Relaxed structures from a DFT study of the etch step (*O)3Ti(OH) + HCl(g) → (*O)3TiCl + H2O(g) (HCl replacing OH; Ti in place of the reacting Si atom) on α-cristobalite SiO2(101) with 4.9 single silanols per nm²

They can include metastable forms, forms that only their symmetry keeps from distorting, and reference structures, such as a clean host or a free molecule. Many lattices were held, and may come from another functional. Learned potentials proposed many of the starting structures, and made any amorphous part.

A slab (16 H, 64 O, 31 Si and 1 Ti atoms), relaxed in r2SCAN+rVV10 with the first 40 atoms held:
112
Lattice="12.8567 0 0 -2.0524 12.6918 0 0 0 22.5" pbc="T T F"
H 7.08 2.814 6
H 3.353 5.987 6
H -0.375 9.16 6
H 8.755 12.333 6
H 1.73 0.184 6.474
H 10.859 3.357 6.474
H 7.132 6.53 6.474
H 3.405 9.703 6.474
O 5.86 1.102 7.332
O 2.133 4.275 7.332
O 11.262 7.448 7.332
O 7.535 10.621 7.332
Si 6.589 2.542 7.355
Si 2.862 5.715 7.355
Si -0.866 8.888 7.355
Si 8.264 12.061 7.355
Si 2.254 0.295 7.843
O 9.267 0.518 7.774
Si 11.383 3.467 7.843
O 5.539 3.691 7.774
Si 7.656 6.64 7.843
O 1.812 6.864 7.774
Si 3.929 9.813 7.843
O 10.941 10.037 7.774
O 0 2.816 7.898
O 9.129 5.989 7.898
O 5.402 9.162 7.898
O 1.675 12.335 7.898
Si 5.232 0.017 8.345
O 2.383 1.84 8.29
Si 1.505 3.19 8.345
O 11.512 5.013 8.29
Si 10.634 6.363 8.345
O 7.785 8.186 8.29
Si 6.907 9.536 8.345
O 4.058 11.358 8.29
O 7.806 2.577 8.414
O 4.078 5.75 8.414
O 0.351 8.923 8.414
O 9.481 12.096 8.414
Si 9.106 1.718 8.86
O 10.408 2.675 8.865
Si 5.379 4.893 8.855
O 6.681 5.848 8.865
Si 1.651 8.065 8.852
O 2.954 9.021 8.866
Si 10.779 11.238 8.854
O -0.774 12.193 8.864
O 5.226 0.637 9.837
O 1.532 3.861 9.811
O 10.654 7.016 9.819
O 6.933 10.162 9.828
O 8.922 1.158 10.367
O 5.191 4.325 10.357
O 1.456 7.491 10.35
O 10.576 10.667 10.352
Si 4.439 0.445 11.231
O 0.094 2.205 11.226
Si 0.847 3.638 11.248
O 9.129 5.411 11.228
O 5.498 8.43 11.217
Si 6.227 9.877 11.243
O 1.601 11.717 11.219
Si 9.956 6.804 11.253
O 3.421 1.683 11.462
O 5.144 11.043 11.549
O -0.185 4.841 11.56
O 8.965 8.039 11.568
Si 9.426 1.414 11.894
Si 5.648 4.498 11.904
Si 1.907 7.724 11.889
Si 11.029 10.892 11.892
O 10.898 0.797 12.122
O 9.554 2.997 12.203
O 7.131 3.914 12.152
O 3.375 7.117 12.163
O 2.022 9.298 12.241
O -0.383 10.23 12.168
O -1.654 12.461 12.238
O 5.725 6.052 12.336
Si 12.444 1.161 12.366
O 1.996 3.693 12.391
Si 8.673 4.339 12.363
O 11.105 6.803 12.394
Si 4.931 7.453 12.39
O 7.356 9.963 12.4
Si 1.157 10.657 12.373
O 5.5 0.491 12.458
Si 3.276 2.745 12.686
Si -0.422 5.942 12.729
Si 8.702 9.128 12.741
O 4.598 3.668 12.814
O 0.842 6.949 12.831
O 9.942 10.159 12.843
O 8.405 0.668 12.903
Ti 4.927 12.232 12.87
O -0.169 1.839 13.827
O 8.909 5.012 13.83
O 5.158 8.194 13.83
O 1.393 11.34 13.834
H 0.747 1.802 14.146
O 2.902 1.957 14.064
O -0.766 5.194 14.134
O 8.36 8.371 14.142
H 3.279 1.077 14.197
H 9.817 4.963 14.163
H 6.07 8.177 14.16
H 2.283 11.242 14.207
H -0.377 4.324 14.287
H 8.756 7.506 14.299
O 4.504 11.247 14.339
H 4.698 10.297 14.404

A slab (16 H, 64 O, 31 Si and 1 Ti atoms), relaxed in r2SCAN+rVV10 with the first 40 atoms held:
112
Lattice="12.8567 0 0 -2.0524 12.6918 0 0 0 25" pbc="T T F"
H 7.08 2.814 6
H 3.353 5.987 6
H -0.375 9.16 6
H 8.755 12.333 6
H 1.73 0.184 6.474
H 10.859 3.357 6.474
H 7.132 6.53 6.474
H 3.405 9.703 6.474
O 5.86 1.102 7.332
O 2.133 4.275 7.332
O 11.262 7.448 7.332
O 7.535 10.621 7.332
Si 6.589 2.542 7.355
Si 2.862 5.715 7.355
Si -0.866 8.888 7.355
Si 8.264 12.061 7.355
Si 2.254 0.295 7.843
O 9.267 0.518 7.774
Si 11.383 3.467 7.843
O 5.539 3.691 7.774
Si 7.656 6.64 7.843
O 1.812 6.864 7.774
Si 3.929 9.813 7.843
O 10.941 10.037 7.774
O 0 2.816 7.898
O 9.129 5.989 7.898
O 5.402 9.162 7.898
O 1.675 12.335 7.898
Si 5.232 0.017 8.345
O 2.383 1.84 8.29
Si 1.505 3.19 8.345
O 11.512 5.013 8.29
Si 10.634 6.363 8.345
O 7.785 8.186 8.29
Si 6.907 9.536 8.345
O 4.058 11.358 8.29
O 7.806 2.577 8.414
O 4.078 5.75 8.414
O 0.351 8.923 8.414
O 9.481 12.096 8.414
Si 9.106 1.718 8.86
O 10.408 2.675 8.864
Si 5.379 4.893 8.854
O 6.681 5.848 8.865
Si 1.651 8.066 8.852
O 2.955 9.021 8.867
Si 10.779 11.238 8.853
O -0.774 12.192 8.865
O 5.226 0.635 9.838
O 1.531 3.861 9.811
O 10.655 7.017 9.819
O 6.933 10.161 9.828
O 8.922 1.157 10.368
O 5.188 4.324 10.356
O 1.456 7.493 10.35
O 10.572 10.669 10.352
Si 4.437 0.443 11.231
O 0.098 2.202 11.228
Si 0.848 3.636 11.249
O 9.128 5.411 11.224
O 5.497 8.429 11.216
Si 6.226 9.876 11.243
O 1.599 11.715 11.217
Si 9.956 6.803 11.252
O 3.418 1.68 11.461
O 5.144 11.043 11.548
O -0.186 4.837 11.561
O 8.964 8.037 11.568
Si 9.427 1.414 11.894
Si 5.647 4.496 11.901
Si 1.904 7.725 11.89
Si 11.026 10.892 11.891
O 10.898 0.797 12.123
O 7.131 3.914 12.147
O 9.554 2.998 12.203
O 3.373 7.118 12.161
O 2.019 9.298 12.245
O -0.387 10.226 12.161
O -1.655 12.459 12.242
O 5.721 6.05 12.336
Si 12.444 1.16 12.368
O 1.999 3.693 12.39
Si 8.672 4.339 12.36
O 11.103 6.799 12.394
Si 4.929 7.453 12.389
O 7.354 9.96 12.401
Si 1.152 10.656 12.371
O 5.497 0.488 12.459
Si 3.277 2.742 12.686
Si -0.424 5.939 12.73
Si 8.7 9.125 12.742
O 4.6 3.662 12.813
O 0.839 6.948 12.829
O 9.939 10.158 12.843
O 8.406 0.669 12.904
Ti 4.928 12.232 12.869
O -0.168 1.84 13.828
O 8.904 5.015 13.826
O 5.158 8.196 13.828
O 1.383 11.343 13.831
H 0.748 1.803 14.146
O 2.902 1.955 14.064
O -0.767 5.194 14.136
O 8.357 8.368 14.142
H 3.276 1.074 14.194
H 9.81 4.963 14.164
H 6.071 8.18 14.156
H 2.267 11.236 14.213
H -0.378 4.324 14.29
H 8.748 7.499 14.296
O 4.514 11.243 14.335
H 4.705 10.291 14.39

A slab (1 Cl, 17 H, 64 O, 31 Si and 1 Ti atoms), relaxed in r2SCAN+rVV10 with the first 40 atoms held:
114
Lattice="12.8567 0 0 -2.0524 12.6918 0 0 0 25" pbc="T T F"
H 7.08 2.814 6
H 3.353 5.987 6
H -0.375 9.16 6
H 8.755 12.333 6
H 1.73 0.184 6.474
H 10.859 3.357 6.474
H 7.132 6.53 6.474
H 3.405 9.703 6.474
O 5.86 1.102 7.332
O 2.133 4.275 7.332
O 11.262 7.448 7.332
O 7.535 10.621 7.332
Si 6.589 2.542 7.355
Si 2.862 5.715 7.355
Si -0.866 8.888 7.355
Si 8.264 12.061 7.355
Si 2.254 0.295 7.843
O 9.267 0.518 7.774
Si 11.383 3.467 7.843
O 5.539 3.691 7.774
Si 7.656 6.64 7.843
O 1.812 6.864 7.774
Si 3.929 9.813 7.843
O 10.941 10.037 7.774
O 0 2.816 7.898
O 9.129 5.989 7.898
O 5.402 9.162 7.898
O 1.675 12.335 7.898
Si 5.232 0.017 8.345
O 2.383 1.84 8.29
Si 1.505 3.19 8.345
O 11.512 5.013 8.29
Si 10.634 6.363 8.345
O 7.785 8.186 8.29
Si 6.907 9.536 8.345
O 4.058 11.358 8.29
O 7.806 2.577 8.414
O 4.078 5.75 8.414
O 0.351 8.923 8.414
O 9.481 12.096 8.414
Si 5.38 4.892 8.846
Si 9.108 1.719 8.853
O 10.408 2.678 8.864
O 6.679 5.852 8.866
Si 1.652 8.065 8.85
O 2.953 9.022 8.867
Si 10.777 11.237 8.852
O -0.774 12.189 8.867
O 5.224 0.631 9.839
O 1.542 3.841 9.821
O 10.682 7.015 9.817
O 6.875 10.195 9.826
O 5.204 4.289 10.334
O 1.472 7.469 10.343
O 10.547 10.654 10.342
O 8.941 1.145 10.353
O 0.165 2.129 11.238
O 9.208 5.346 11.195
O 5.493 8.479 11.224
O 1.662 11.676 11.249
Si 4.487 0.409 11.255
Si 0.889 3.576 11.268
Si 10.004 6.754 11.25
Si 6.229 9.937 11.285
O 3.475 1.641 11.537
O -0.163 4.759 11.598
O 8.982 7.956 11.58
O 5.203 11.074 11.78
Si 9.478 1.375 11.865
Si 5.711 4.471 11.859
Si 1.944 7.672 11.877
Si 11.056 10.821 11.87
O -0.348 10.144 12.044
O 10.943 0.739 12.08
O 7.189 3.874 12.092
O 3.422 7.064 12.135
O 9.617 2.951 12.207
O 5.814 6.041 12.236
Si 8.729 4.291 12.336
Si 4.979 7.411 12.323
O 2.065 9.24 12.25
O -1.618 12.378 12.263
O 5.583 0.457 12.447
Si 12.489 1.084 12.365
O 2.041 3.643 12.406
O 11.155 6.757 12.387
O 7.424 9.928 12.381
Si 1.171 10.586 12.352
Si 3.35 2.745 12.727
Si -0.382 5.888 12.741
Si 8.736 9.063 12.734
O 4.666 3.682 12.804
O 0.896 6.88 12.823
O 10.008 10.056 12.842
O 8.452 0.635 12.867
Ti 4.947 12.314 13.138
O -0.151 1.758 13.833
O 8.932 4.987 13.797
O 5.247 8.07 13.816
O 1.293 11.222 13.842
H 6.177 8.032 14.103
O 8.351 8.314 14.135
H 4.756 9.609 14.062
H 0.738 1.668 14.205
O 3.029 2.047 14.158
H 9.825 4.917 14.165
O -0.731 5.18 14.165
O 4.482 10.553 14.247
H 8.762 7.458 14.307
H 2.109 11.046 14.32
H -0.32 4.327 14.351
H 3.698 1.469 14.543
H 4.544 10.742 15.194
Cl 6.604 0.403 15.329

A slab (1 Cl, 17 H, 64 O, 31 Si and 1 Ti atoms), relaxed in r2SCAN+rVV10 with the first 40 atoms held:
114
Lattice="12.8567 0 0 -2.0524 12.6918 0 0 0 25" pbc="T T F"
H 7.08 2.814 6
H 3.353 5.987 6
H -0.375 9.16 6
H 8.755 12.333 6
H 1.73 0.184 6.474
H 10.859 3.357 6.474
H 7.132 6.53 6.474
H 3.405 9.703 6.474
O 5.86 1.102 7.332
O 2.133 4.275 7.332
O 11.262 7.448 7.332
O 7.535 10.621 7.332
Si 6.589 2.542 7.355
Si 2.862 5.715 7.355
Si -0.866 8.888 7.355
Si 8.264 12.061 7.355
Si 2.254 0.295 7.843
O 9.267 0.518 7.774
Si 11.383 3.467 7.843
O 5.539 3.691 7.774
Si 7.656 6.64 7.843
O 1.812 6.864 7.774
Si 3.929 9.813 7.843
O 10.941 10.037 7.774
O 0 2.816 7.898
O 9.129 5.989 7.898
O 5.402 9.162 7.898
O 1.675 12.335 7.898
Si 5.232 0.017 8.345
O 2.383 1.84 8.29
Si 1.505 3.19 8.345
O 11.512 5.013 8.29
Si 10.634 6.363 8.345
O 7.785 8.186 8.29
Si 6.907 9.536 8.345
O 4.058 11.358 8.29
O 7.806 2.577 8.414
O 4.078 5.75 8.414
O 0.351 8.923 8.414
O 9.481 12.096 8.414
Si 9.11 1.722 8.848
Si 1.647 8.063 8.849
O 10.409 2.679 8.864
Si 5.378 4.892 8.856
O 6.68 5.849 8.864
O 2.954 9.017 8.869
Si 10.778 11.237 8.853
O -0.773 12.19 8.865
O 5.249 0.62 9.846
O 1.547 3.856 9.813
O 10.677 7.022 9.813
O 6.89 10.151 9.844
O 1.421 7.46 10.328
O 10.549 10.669 10.346
O 8.952 1.152 10.352
O 5.202 4.318 10.358
O 0.172 2.145 11.218
O 9.141 5.411 11.19
Si 9.986 6.791 11.245
Si 4.497 0.41 11.258
Si 0.889 3.596 11.257
O 5.539 8.42 11.308
Si 6.27 9.866 11.305
O 1.677 11.68 11.257
O 3.467 1.634 11.5
O -0.173 4.765 11.587
O 9.001 8.021 11.576
O 5.206 11.021 11.723
Si 9.503 1.443 11.849
Si 5.683 4.471 11.899
Si 1.912 7.655 11.856
Si 11.075 10.848 11.869
O 3.381 7.012 12.046
O -0.335 10.161 12.031
O 10.95 0.786 12.096
O 7.174 3.887 12.118
O 9.633 3.022 12.153
O 2.059 9.22 12.224
Si 8.709 4.337 12.329
O 5.756 6.022 12.349
O -1.602 12.409 12.25
Si 12.505 1.114 12.361
O 2.045 3.657 12.393
O 11.133 6.755 12.384
Si 4.905 7.391 12.392
O 7.44 9.947 12.418
Si 1.192 10.583 12.359
O 5.581 0.484 12.474
Si 3.324 2.714 12.707
Si -0.405 5.888 12.737
O 4.651 3.631 12.82
O 0.87 6.879 12.822
Si 8.771 9.096 12.768
O 8.451 0.745 12.865
O 10.023 10.114 12.856
Ti 5.022 12.308 12.956
O -0.126 1.8 13.821
O 8.935 5.006 13.798
O 1.416 11.223 13.826
O 4.928 8.065 13.88
O 2.953 1.948 14.098
H 9.841 4.957 14.141
H 0.783 1.757 14.158
O -0.763 5.162 14.15
H 5.787 8.306 14.248
O 8.46 8.341 14.17
H 3.375 1.096 14.269
H -0.376 4.294 14.316
H 8.758 7.428 14.27
H 1.808 10.58 14.468
H 3.325 8.909 14.769
Cl 4.927 11.494 15.018
O 2.543 9.222 15.255
H 2.877 9.438 16.131

A slab (1 Cl, 17 H, 64 O, 31 Si and 1 Ti atoms), relaxed in r2SCAN+rVV10 with the first 40 atoms held:
114
Lattice="12.8567 0 0 -2.0524 12.6918 0 0 0 25" pbc="T T F"
H 7.08 2.814 6
H 3.353 5.987 6
H -0.375 9.16 6
H 8.755 12.333 6
H 1.73 0.184 6.474
H 10.859 3.357 6.474
H 7.132 6.53 6.474
H 3.405 9.703 6.474
O 5.86 1.102 7.332
O 2.133 4.275 7.332
O 11.262 7.448 7.332
O 7.535 10.621 7.332
Si 6.589 2.542 7.355
Si 2.862 5.715 7.355
Si -0.866 8.888 7.355
Si 8.264 12.061 7.355
Si 2.254 0.295 7.843
O 9.267 0.518 7.774
Si 11.383 3.467 7.843
O 5.539 3.691 7.774
Si 7.656 6.64 7.843
O 1.812 6.864 7.774
Si 3.929 9.813 7.843
O 10.941 10.037 7.774
O 0 2.816 7.898
O 9.129 5.989 7.898
O 5.402 9.162 7.898
O 1.675 12.335 7.898
Si 5.232 0.017 8.345
O 2.383 1.84 8.29
Si 1.505 3.19 8.345
O 11.512 5.013 8.29
Si 10.634 6.363 8.345
O 7.785 8.186 8.29
Si 6.907 9.536 8.345
O 4.058 11.358 8.29
O 7.806 2.577 8.414
O 4.078 5.75 8.414
O 0.351 8.923 8.414
O 9.481 12.096 8.414
Si 10.774 11.237 8.85
Si 9.107 1.719 8.857
O 10.409 2.676 8.864
Si 5.378 4.892 8.856
O 6.681 5.847 8.865
Si 1.651 8.068 8.857
O 2.958 9.02 8.866
O -0.774 12.186 8.866
O 5.242 0.615 9.848
O 1.536 3.853 9.815
O 10.663 7.015 9.819
O 6.944 10.16 9.827
O 10.51 10.66 10.334
O 8.93 1.156 10.364
O 5.188 4.325 10.359
O 1.46 7.531 10.371
Si 4.468 0.391 11.247
O 0.143 2.155 11.228
O 9.16 5.373 11.207
O 5.535 8.392 11.201
Si 6.253 9.844 11.241
O 1.619 11.672 11.2
Si 0.875 3.6 11.26
Si 9.974 6.772 11.251
O 3.453 1.627 11.491
O -0.17 4.787 11.589
O 8.964 7.988 11.581
O 5.157 10.995 11.562
Si 9.453 1.399 11.885
Si 5.654 4.476 11.905
Si 1.905 7.733 11.917
Si 11.015 10.842 11.859
O -0.399 10.143 12.017
O 10.922 0.776 12.102
O 7.146 3.903 12.129
O 9.568 2.975 12.224
O 3.385 7.141 12.162
O -1.642 12.401 12.236
Si 1.101 10.643 12.349
Si 12.474 1.113 12.362
O 2.033 3.655 12.392
Si 8.687 4.321 12.353
O 5.716 6.026 12.361
O 11.123 6.767 12.389
Si 4.947 7.44 12.386
O 1.994 9.293 12.351
O 7.379 9.933 12.399
O 5.532 0.403 12.477
Si 3.304 2.698 12.706
Si -0.408 5.906 12.74
O 4.627 3.623 12.819
O 0.857 6.91 12.836
Si 8.713 9.082 12.751
O 9.961 10.104 12.845
O 8.431 0.637 12.884
Ti 4.981 12.183 12.882
O 1.191 11.476 13.738
O -0.146 1.784 13.826
O 8.909 5.018 13.812
O 5.199 8.209 13.812
O 2.934 1.915 14.085
H 3.247 1.003 14.173
H 0.768 1.75 14.152
H 9.81 4.956 14.164
O -0.765 5.181 14.154
H 6.104 8.145 14.157
O 8.36 8.329 14.15
H -0.362 4.323 14.334
H 8.73 7.449 14.293
H 4.901 10.17 14.285
O 4.784 11.136 14.388
H 1.494 11.089 14.577
H 3.683 11.173 15.562
Cl 2.682 11.081 16.445

A slab (1 Cl, 17 H, 64 O, 31 Si and 1 Ti atoms), relaxed in r2SCAN+rVV10 with the first 40 atoms held:
114
Lattice="12.8567 0 0 -2.0524 12.6918 0 0 0 25" pbc="T T F"
H 7.08 2.814 6
H 3.353 5.987 6
H -0.375 9.16 6
H 8.755 12.333 6
H 1.73 0.184 6.474
H 10.859 3.357 6.474
H 7.132 6.53 6.474
H 3.405 9.703 6.474
O 5.86 1.102 7.332
O 2.133 4.275 7.332
O 11.262 7.448 7.332
O 7.535 10.621 7.332
Si 6.589 2.542 7.355
Si 2.862 5.715 7.355
Si -0.866 8.888 7.355
Si 8.264 12.061 7.355
Si 2.254 0.295 7.843
O 9.267 0.518 7.774
Si 11.383 3.467 7.843
O 5.539 3.691 7.774
Si 7.656 6.64 7.843
O 1.812 6.864 7.774
Si 3.929 9.813 7.843
O 10.941 10.037 7.774
O 0 2.816 7.898
O 9.129 5.989 7.898
O 5.402 9.162 7.898
O 1.675 12.335 7.898
Si 5.232 0.017 8.345
O 2.383 1.84 8.29
Si 1.505 3.19 8.345
O 11.512 5.013 8.29
Si 10.634 6.363 8.345
O 7.785 8.186 8.29
Si 6.907 9.536 8.345
O 4.058 11.358 8.29
O 7.806 2.577 8.414
O 4.078 5.75 8.414
O 0.351 8.923 8.414
O 9.481 12.096 8.414
Si 10.774 11.237 8.849
Si 9.107 1.718 8.858
O 10.408 2.676 8.865
Si 5.378 4.892 8.856
O 6.681 5.847 8.865
Si 1.651 8.068 8.857
O 2.957 9.02 8.866
O -0.774 12.187 8.866
O 5.243 0.615 9.848
O 1.533 3.853 9.815
O 10.66 7.014 9.819
O 6.944 10.161 9.827
O 10.512 10.66 10.333
O 8.93 1.153 10.364
O 5.188 4.324 10.359
O 1.463 7.529 10.371
Si 4.464 0.4 11.246
O 0.131 2.165 11.232
O 9.154 5.379 11.212
O 5.522 8.402 11.201
Si 6.248 9.851 11.238
O 1.607 11.685 11.205
Si 0.868 3.607 11.26
Si 9.969 6.778 11.252
O 3.456 1.643 11.483
O -0.172 4.799 11.586
O 8.963 7.998 11.579
O 5.155 11.008 11.553
Si 9.447 1.398 11.886
Si 5.652 4.48 11.905
Si 1.905 7.739 11.919
Si 11.012 10.848 11.86
O -0.403 10.149 12.027
O 10.916 0.778 12.11
O 7.142 3.904 12.133
O 9.563 2.976 12.218
O 3.383 7.147 12.175
O -1.645 12.409 12.23
O 1.993 9.301 12.341
Si 12.468 1.118 12.364
O 2.026 3.661 12.393
Si 8.683 4.322 12.356
O 5.717 6.033 12.351
O 11.119 6.775 12.39
Si 4.946 7.446 12.388
O 7.371 9.938 12.399
Si 1.098 10.649 12.351
O 5.525 0.408 12.48
Si 3.3 2.707 12.702
Si -0.411 5.916 12.74
Si 8.707 9.091 12.749
O 4.62 3.635 12.821
O 0.854 6.92 12.839
O 9.954 10.115 12.844
O 8.422 0.64 12.886
Ti 4.972 12.183 12.883
O 1.202 11.47 13.747
O -0.147 1.784 13.83
O 8.907 5.012 13.816
O 5.214 8.207 13.815
O 2.927 1.915 14.075
O 8.353 8.341 14.15
H 3.246 1.005 14.163
H 0.768 1.753 14.152
H 9.808 4.955 14.166
O -0.766 5.188 14.153
H 6.119 8.123 14.158
H -0.358 4.334 14.336
H 8.747 7.475 14.312
H 4.947 10.155 14.259
O 4.776 11.113 14.373
H 1.481 11.04 14.575
H 3.655 10.981 15.526
Cl 2.662 10.699 16.38

A slab (1 Cl, 17 H, 64 O, 31 Si and 1 Ti atoms), relaxed in r2SCAN+rVV10 with the first 40 atoms held:
114
Lattice="12.8567 0 0 -2.0524 12.6918 0 0 0 25" pbc="T T F"
H 7.08 2.814 6
H 3.353 5.987 6
H -0.375 9.16 6
H 8.755 12.333 6
H 1.73 0.184 6.474
H 10.859 3.357 6.474
H 7.132 6.53 6.474
H 3.405 9.703 6.474
O 5.86 1.102 7.332
O 2.133 4.275 7.332
O 11.262 7.448 7.332
O 7.535 10.621 7.332
Si 6.589 2.542 7.355
Si 2.862 5.715 7.355
Si -0.866 8.888 7.355
Si 8.264 12.061 7.355
Si 2.254 0.295 7.843
O 9.267 0.518 7.774
Si 11.383 3.467 7.843
O 5.539 3.691 7.774
Si 7.656 6.64 7.843
O 1.812 6.864 7.774
Si 3.929 9.813 7.843
O 10.941 10.037 7.774
O 0 2.816 7.898
O 9.129 5.989 7.898
O 5.402 9.162 7.898
O 1.675 12.335 7.898
Si 5.232 0.017 8.345
O 2.383 1.84 8.29
Si 1.505 3.19 8.345
O 11.512 5.013 8.29
Si 10.634 6.363 8.345
O 7.785 8.186 8.29
Si 6.907 9.536 8.345
O 4.058 11.358 8.29
O 7.806 2.577 8.414
O 4.078 5.75 8.414
O 0.351 8.923 8.414
O 9.481 12.096 8.414
Si 9.107 1.72 8.855
O 10.409 2.675 8.866
Si 5.378 4.892 8.852
O 6.68 5.848 8.865
Si 1.651 8.065 8.853
O 2.954 9.022 8.866
Si 10.78 11.238 8.854
O -0.774 12.194 8.865
O 5.227 0.646 9.832
O 1.534 3.863 9.81
O 10.662 7.021 9.816
O 6.906 10.162 9.832
O 5.193 4.297 10.343
O 8.928 1.159 10.367
O 1.462 7.488 10.35
O 10.578 10.671 10.353
Si 4.439 0.451 11.223
O 0.114 2.199 11.228
O 9.125 5.425 11.212
Si 9.962 6.813 11.248
O 1.634 11.709 11.222
Si 0.858 3.637 11.251
O 5.5 8.438 11.253
Si 6.23 9.883 11.269
O 3.404 1.672 11.46
O -0.181 4.831 11.566
O 8.977 8.048 11.566
O 5.167 11.057 11.619
Si 9.459 1.44 11.875
Si 5.661 4.476 11.885
Si 1.922 7.711 11.889
Si 11.046 10.886 11.891
O 10.916 0.803 12.129
O 7.148 3.891 12.129
O -0.361 10.227 12.145
O 9.587 3.02 12.179
O 3.385 7.091 12.156
O 2.039 9.284 12.244
O -1.637 12.455 12.243
Si 8.68 4.348 12.344
O 5.742 6.031 12.295
O 5.513 0.538 12.44
Si 12.47 1.157 12.37
O 2.01 3.696 12.391
O 11.109 6.796 12.39
Si 4.941 7.429 12.404
O 7.383 9.967 12.402
Si 1.178 10.644 12.369
Si 3.284 2.739 12.684
Si -0.418 5.939 12.731
O 4.62 3.642 12.804
O 0.849 6.941 12.828
Si 8.721 9.128 12.753
O 9.971 10.149 12.847
O 8.451 0.701 12.916
Ti 4.932 12.304 12.891
O -0.152 1.84 13.829
O 8.907 5.016 13.815
O 1.408 11.338 13.826
O 5.162 8.097 13.867
O 2.91 1.958 14.066
O -0.769 5.199 14.139
O 8.394 8.352 14.145
H 3.305 1.088 14.213
H 0.759 1.795 14.162
H 9.815 4.969 14.153
H 6.077 8.145 14.179
H -0.366 4.338 14.307
H 8.751 7.463 14.261
H 2.261 11.181 14.255
H 7.533 12.525 14.4
O 4.502 11.522 14.462
H 5.076 10.94 14.976
Cl 7.867 11.698 15.333

A slab (1 Cl, 17 H, 64 O, 31 Si and 1 Ti atoms), relaxed in r2SCAN+rVV10 with the first 40 atoms held:
114
Lattice="12.8567 0 0 -2.0524 12.6918 0 0 0 25" pbc="T T F"
H 7.08 2.814 6
H 3.353 5.987 6
H -0.375 9.16 6
H 8.755 12.333 6
H 1.73 0.184 6.474
H 10.859 3.357 6.474
H 7.132 6.53 6.474
H 3.405 9.703 6.474
O 5.86 1.102 7.332
O 2.133 4.275 7.332
O 11.262 7.448 7.332
O 7.535 10.621 7.332
Si 6.589 2.542 7.355
Si 2.862 5.715 7.355
Si -0.866 8.888 7.355
Si 8.264 12.061 7.355
Si 2.254 0.295 7.843
O 9.267 0.518 7.774
Si 11.383 3.467 7.843
O 5.539 3.691 7.774
Si 7.656 6.64 7.843
O 1.812 6.864 7.774
Si 3.929 9.813 7.843
O 10.941 10.037 7.774
O 0 2.816 7.898
O 9.129 5.989 7.898
O 5.402 9.162 7.898
O 1.675 12.335 7.898
Si 5.232 0.017 8.345
O 2.383 1.84 8.29
Si 1.505 3.19 8.345
O 11.512 5.013 8.29
Si 10.634 6.363 8.345
O 7.785 8.186 8.29
Si 6.907 9.536 8.345
O 4.058 11.358 8.29
O 7.806 2.577 8.414
O 4.078 5.75 8.414
O 0.351 8.923 8.414
O 9.481 12.096 8.414
Si 10.772 11.235 8.848
Si 9.109 1.719 8.855
O 10.409 2.677 8.865
Si 5.38 4.894 8.854
O 6.682 5.849 8.864
Si 1.651 8.066 8.855
O 2.955 9.022 8.866
O -0.773 12.184 8.868
O 1.544 3.853 9.815
O 10.671 7.022 9.816
O 6.944 10.166 9.826
O 5.216 0.602 9.859
O 10.486 10.65 10.322
O 8.944 1.152 10.363
O 5.204 4.326 10.358
O 1.467 7.496 10.356
O 0.184 2.138 11.232
O 9.186 5.371 11.2
O 5.541 8.402 11.201
Si 6.271 9.845 11.246
Si 4.478 0.401 11.285
Si 0.893 3.593 11.263
Si 9.994 6.774 11.252
O 1.657 11.673 11.313
O 3.476 1.641 11.559
O -0.168 4.766 11.595
O 8.977 7.98 11.591
O 5.178 10.998 11.587
Si 11.034 10.813 11.835
Si 9.501 1.401 11.871
Si 5.697 4.491 11.893
Si 1.931 7.7 11.897
O -0.387 10.087 11.923
O 10.963 0.766 12.082
O 7.181 3.897 12.111
O 3.411 7.099 12.135
O 9.613 2.976 12.206
O -1.604 12.37 12.207
Si 8.722 4.315 12.344
O 5.774 6.043 12.34
O 2.03 9.261 12.304
Si 12.52 1.081 12.354
O 2.049 3.667 12.396
O 11.146 6.765 12.386
Si 4.963 7.435 12.378
O 7.401 9.932 12.399
Si 1.085 10.577 12.375
O 5.58 0.437 12.487
Si 3.338 2.75 12.743
Si -0.39 5.897 12.739
O 4.669 3.663 12.825
O 0.888 6.883 12.828
Si 8.733 9.08 12.756
O 9.989 10.093 12.843
O 8.483 0.65 12.885
Ti 5.026 12.217 12.873
O -0.101 1.729 13.827
O 8.939 4.999 13.808
O 5.181 8.198 13.811
O 0.932 11.177 13.857
H 0.8 1.661 14.178
O 2.979 2.066 14.17
H 9.841 4.944 14.158
O -0.751 5.184 14.159
H 6.089 8.166 14.154
O 8.374 8.341 14.161
H 8.758 7.471 14.322
H -0.308 4.354 14.368
H 4.76 10.29 14.446
O 4.76 11.264 14.448
H 1.623 11.521 14.438
H 3.629 1.503 14.616
H 3.762 11.908 15.356
Cl 2.781 12.595 16.027
